Relaxed structures: Aem2 Bi2TeO5(100) on F-43m SiGe(110)

2 cells of Bi2TeO5(100) on 4 of SiGe(110), with [001] along [001]; the film is strained by +0.7% and −4.9% in the plane and +2.5% along its normal. The learned potential PET-MAD placed the film on the substrate, for up to three pairs of terminations. DFT then relaxed up to 6 Å on each side of the interface, with the rest of the substrate held and the rest of the film rigid, and the same atoms of each slab alone.

The interface (32 Bi, 48 Ge, 8 H, 80 O, 48 Si and 16 Te atoms), relaxed in r2SCAN+rVV10:
232
Lattice="0 5.5305 0 -15.6426 0 0 0 0 60.48" pbc="T T F"
H -15.629 0.519 6.804
H -11.718 0.519 6.804
H -7.807 0.519 6.804
H -3.897 0.519 6.804
H -13.681 3.64 6.774
H -9.77 3.64 6.774
H -5.859 3.64 6.774
H -1.949 3.64 6.774
Si -15.635 1.399 8.011
Si -11.725 1.399 8.011
Si -7.814 1.399 8.011
Si -3.903 1.399 8.011
Ge -13.68 2.748 8.026
Ge -9.769 2.748 8.026
Ge -5.858 2.748 8.026
Ge -1.948 2.748 8.026
Ge -15.635 0.002 9.946
Ge -11.725 0.002 9.946
Ge -7.814 0.002 9.946
Ge -3.903 0.002 9.946
Si -13.681 4.153 9.945
Si -9.771 4.153 9.945
Si -5.86 4.153 9.945
Si -1.95 4.153 9.945
Si -15.64 1.384 11.899
Si -11.729 1.384 11.899
Si -7.819 1.384 11.899
Si -3.908 1.384 11.899
Ge -13.683 2.767 11.901
Ge -9.773 2.767 11.901
Ge -5.862 2.767 11.901
Ge -1.952 2.767 11.901
Ge -11.732 0 13.855
Ge -7.821 0 13.855
Ge -3.911 0 13.855
Ge 0 0 13.855
Si -13.687 4.148 13.855
Si -9.777 4.148 13.855
Si -5.866 4.148 13.855
Si -1.955 4.148 13.855
Si -11.732 1.383 15.81
Si -7.821 1.383 15.81
Si -3.911 1.383 15.81
Si 0 1.383 15.81
Ge -13.687 2.765 15.81
Ge -9.777 2.765 15.81
Ge -5.866 2.765 15.81
Ge -1.955 2.765 15.81
Ge -11.732 0 17.765
Ge -7.821 0 17.765
Ge -3.911 0 17.765
Ge 0 0 17.765
Si -13.687 4.148 17.765
Si -9.777 4.148 17.765
Si -5.866 4.148 17.765
Si -1.955 4.148 17.765
Si -11.732 1.383 19.721
Si -7.821 1.383 19.721
Si -3.911 1.383 19.721
Si 0 1.383 19.721
Ge -13.687 2.765 19.721
Ge -9.777 2.765 19.721
Ge -5.866 2.765 19.721
Ge -1.955 2.765 19.721
Ge -11.732 0 21.676
Ge -7.821 0 21.676
Ge -3.911 0 21.676
Ge 0 0 21.676
Si -13.687 4.148 21.676
Si -9.777 4.148 21.676
Si -5.866 4.148 21.676
Si -1.955 4.148 21.676
Si -11.732 1.383 23.631
Si -7.821 1.383 23.631
Si -3.911 1.383 23.631
Si 0 1.383 23.631
Ge -13.687 2.765 23.631
Ge -9.777 2.765 23.631
Ge -5.866 2.765 23.631
Ge -1.955 2.765 23.631
Ge -7.821 0.014 25.602
Ge -0.031 0.005 25.576
Si -9.757 4.128 25.602
Si -5.883 4.141 25.617
Si -1.96 4.134 25.619
Si -13.709 4.158 25.565
Ge -11.722 5.493 25.554
Ge -3.915 5.519 25.578
Si -11.734 1.392 27.454
Si -3.907 1.439 27.528
Ge -13.732 2.707 27.455
Si -7.825 1.294 27.635
Si -0.028 1.325 27.565
Ge -9.761 2.738 27.57
Ge -5.906 2.772 27.594
Ge -1.94 2.823 27.639
Ge -3.894 5.32 29.206
Ge -11.843 5.454 29.331
Si -13.786 4.08 29.389
Si -9.719 4.095 29.555
Ge -7.837 0.079 29.73
Ge -15.554 0.177 29.664
Si -5.853 4.06 29.693
Si -1.825 4.243 29.707
O -12.212 1.158 30.723
O -5.573 3.113 30.956
O -1.849 3.433 31.096
Te -13.693 2.304 31.38
Te -8.723 2.453 31.659
Bi -3.431 2.021 32.153
Bi -11.033 4.944 32.419
O -10.039 1.42 32.526
O -12.627 3.159 32.7
O -1.719 0.783 32.827
Te -0.269 5.114 32.772
Te -6.471 5.188 32.824
O -9.194 3.93 32.917
O -4.716 0.337 33.003
O -14.62 0.674 33.615
O -7.436 0.996 33.724
O -3.464 2.759 34.117
O -6.337 4.128 34.368
O -0.786 4.263 34.376
O -11.4 5.375 34.408
Bi -11.121 1.847 35.176
Bi -3.244 4.604 35.232
Bi -0.775 2.03 35.544
Bi -5.775 2.072 35.477
Bi -8.485 4.727 35.539
Bi -13.681 4.785 35.49
O -9.725 0.924 36.425
O -12.602 0.963 36.4
O -1.994 3.523 36.611
O -4.627 3.627 36.569
O -15.032 0.343 36.775
O -7.213 0.342 36.784
O -15.034 3.107 36.784
O -7.21 3.108 36.775
O -4.688 0.867 37.032
O -1.9 0.859 37.05
O -12.509 3.632 37.032
O -9.722 3.624 37.05
Bi -13.662 2.036 38.073
Bi -8.557 2.01 38.065
Bi -5.841 4.801 38.073
Bi -0.736 4.775 38.065
Bi -3.293 1.889 38.271
Bi -11.114 4.655 38.271
O -11.15 2.738 39.286
O -3.328 5.503 39.286
O -6.531 1.142 39.592
O -14.352 3.907 39.592
O -0.03 1.078 39.652
O -7.851 3.843 39.652
O -12.591 0.395 40.32
O -9.699 0.42 40.293
O -4.769 3.16 40.32
O -1.878 3.185 40.293
Te -6.079 2.102 41.123
Te -0.582 2.1 41.116
Te -13.9 4.867 41.123
Te -8.403 4.865 41.116
Bi -11.157 2.02 41.252
Bi -3.336 4.786 41.252
O -4.966 0.769 41.91
O -1.662 0.803 41.94
O -12.787 3.534 41.91
O -9.483 3.569 41.94
O -9.479 0.799 43.429
O -1.658 3.564 43.429
O -12.782 0.768 43.461
O -4.961 3.534 43.461
Bi -3.334 2.019 44.116
Bi -11.155 4.784 44.116
Te -13.897 2.102 44.243
Te -6.075 4.867 44.243
Te -8.402 2.098 44.252
Te -0.58 4.864 44.252
O -4.769 0.396 45.049
O -12.59 3.161 45.049
O -1.879 0.417 45.073
O -9.7 3.182 45.073
O -7.853 1.081 45.719
O -0.032 3.847 45.719
O -14.353 1.146 45.775
O -6.531 3.911 45.775
O -3.326 2.734 46.083
O -11.148 5.499 46.083
Bi -11.113 1.885 47.092
Bi -3.292 4.65 47.092
Bi -5.839 2.036 47.294
Bi -0.735 2.007 47.3
Bi -13.66 4.801 47.294
Bi -8.556 4.772 47.3
O -12.508 0.867 48.336
O -9.719 0.858 48.314
O -4.687 3.632 48.336
O -1.897 3.624 48.314
O -15.032 0.343 48.58
O -7.213 0.342 48.59
O -15.034 3.107 48.59
O -7.21 3.108 48.58
O -4.688 0.867 48.838
O -12.509 3.632 48.838
O -1.9 0.859 48.856
O -9.722 3.624 48.856
Bi -13.672 2.027 49.873
Bi -8.554 2.01 49.868
Bi -5.851 4.792 49.873
Bi -0.733 4.775 49.868
Bi -3.296 1.904 50.071
Bi -11.117 4.67 50.071
O -11.131 2.758 51.129
O -3.31 5.524 51.129
O -6.51 1.191 51.31
O -0.063 1.168 51.344
O -7.885 3.933 51.344
O -14.331 3.957 51.31
O -9.63 0.457 52.134
O -1.809 3.222 52.134
O -12.595 0.452 52.154
O -4.774 3.217 52.154
Te -6.047 2.066 52.9
Te -0.557 2.067 52.912
Te -13.868 4.832 52.9
Te -8.379 4.832 52.912
Bi -11.126 2.12 53.091
Bi -3.304 4.885 53.091
O -4.973 0.744 53.681
O -1.651 0.763 53.692
O -12.795 3.509 53.681
O -9.472 3.529 53.692

The strained slab of Aem2 Bi2TeO5(100) alone (32 Bi, 80 O and 16 Te atoms), relaxed in r2SCAN+rVV10:
128
Lattice="0 5.5305 0 -15.6426 0 0 0 0 35.84" pbc="T T F"
O -13.038 0.645 6.992
O -2.171 4.003 6.973
O -10.286 1.536 7.302
O -5.612 3.167 7.313
Bi -3.459 2.184 7.485
Bi -11.209 5.008 7.496
Te -8.548 2.142 7.631
Te -13.951 2.112 7.698
Te -0.744 4.931 7.7
O -8.928 3.967 7.824
Te -6.115 4.882 7.85
O -1.482 1.105 7.944
O -4.452 0.168 8.131
O -12.625 3.281 8.286
O -14.325 1.429 9.389
O -8.453 1.68 9.448
O -3.5 2.671 9.51
O -0.805 4.37 9.486
O -11.277 5.415 9.528
O -6.355 4.49 9.66
Bi -11.137 1.841 10.457
Bi -3.349 4.61 10.489
Bi -0.841 2.042 10.743
Bi -5.919 2.086 10.739
Bi -13.747 4.846 10.728
Bi -8.617 4.797 10.735
O -12.589 0.908 11.713
O -9.865 0.848 11.803
O -4.741 3.621 11.794
O -2.056 3.59 11.834
O -15.125 0.392 11.982
O -7.306 0.39 11.992
O -15.127 3.155 11.992
O -7.304 3.157 11.982
O -4.782 0.915 12.24
O -12.603 3.681 12.24
O -1.994 0.907 12.258
O -9.815 3.672 12.258
Bi -13.755 2.084 13.281
Bi -8.65 2.058 13.273
Bi -5.934 4.85 13.281
Bi -0.829 4.824 13.273
Bi -3.386 1.938 13.479
Bi -11.208 4.703 13.479
O -3.422 0.021 14.494
O -11.243 2.786 14.494
O -6.624 1.19 14.8
O -14.446 3.956 14.8
O -0.123 1.126 14.86
O -7.945 3.892 14.86
O -12.684 0.443 15.528
O -9.793 0.468 15.501
O -4.863 3.208 15.528
O -1.971 3.233 15.501
Te -0.675 2.148 16.324
Te -6.172 2.15 16.331
Te -13.993 4.915 16.331
Te -8.497 4.914 16.324
Bi -11.25 2.069 16.459
Bi -3.429 4.834 16.459
O -5.059 0.817 17.118
O -1.755 0.852 17.147
O -12.88 3.583 17.118
O -9.577 3.617 17.147
O -9.573 0.848 18.637
O -1.751 3.613 18.637
O -12.876 0.817 18.669
O -5.055 3.582 18.669
Bi -3.428 2.068 19.324
Bi -11.249 4.833 19.324
Te -8.495 2.147 19.46
Te -13.99 2.15 19.451
Te -6.169 4.915 19.451
Te -0.674 4.912 19.46
O -4.862 0.444 20.257
O -1.972 0.465 20.281
O -12.684 3.209 20.257
O -9.793 3.23 20.281
O -7.946 1.13 20.927
O -0.125 3.895 20.927
O -14.446 1.194 20.983
O -6.625 3.96 20.983
O -11.241 0.017 21.291
O -3.42 2.782 21.291
Bi -11.206 1.933 22.3
Bi -3.385 4.699 22.3
Bi -5.932 2.085 22.502
Bi -0.828 2.055 22.508
Bi -13.754 4.85 22.502
Bi -8.649 4.821 22.508
O -12.602 0.915 23.544
O -9.812 0.907 23.522
O -4.781 3.681 23.544
O -1.991 3.672 23.522
O -15.125 0.392 23.788
O -7.306 0.39 23.798
O -15.127 3.155 23.798
O -7.304 3.157 23.788
O -4.782 0.915 24.046
O -12.603 3.681 24.046
O -1.994 0.907 24.064
O -9.815 3.672 24.064
Bi -13.765 2.075 25.081
Bi -8.647 2.058 25.076
Bi -5.944 4.84 25.081
Bi -0.826 4.823 25.076
Bi -3.389 1.953 25.279
Bi -11.211 4.718 25.279
O -3.404 0.041 26.337
O -11.225 2.807 26.337
O -6.603 1.24 26.517
O -14.425 4.005 26.517
O -0.157 1.216 26.552
O -7.978 3.982 26.552
O -9.724 0.505 27.342
O -1.903 3.27 27.342
O -12.689 0.501 27.362
O -4.867 3.266 27.362
Te -6.14 2.115 28.108
Te -0.651 2.115 28.12
Te -13.961 4.88 28.108
Te -8.472 4.881 28.12
Bi -11.219 2.168 28.299
Bi -3.398 4.934 28.299
O -5.067 0.792 28.889
O -1.744 0.812 28.9
O -12.888 3.558 28.889
O -9.566 3.577 28.9
